Relaxed crystal structures

Fe3CrO6 (R32), relaxed in r2SCAN+U:
{"group": "R32", "cell": {"a": 5.043, "c": 54.899}, "sites": [["Cr", "6c", 0, 0, 0.0241], ["Fe", "6c", 0, 0, 0.0982], ["Fe", "6c", 0, 0, 0.151], ["Fe", "6c", 0, 0, 0.2242], ["Fe", "6c", 0, 0, 0.2773], ["Cr", "6c", 0, 0, 0.3505], ["Fe", "6c", 0, 0, 0.4012], ["Fe", "6c", 0, 0, 0.4737], ["O", "9d", 0.3031, 0, 0], ["O", "18f", 0.6958, 0.0009, 0.1248], ["O", "18f", 0.3053, 0.0012, 0.2506], ["O", "18f", 0.6984, 0.0029, 0.3741], ["O", "9e", 0.3062, 0, 0.5]]}
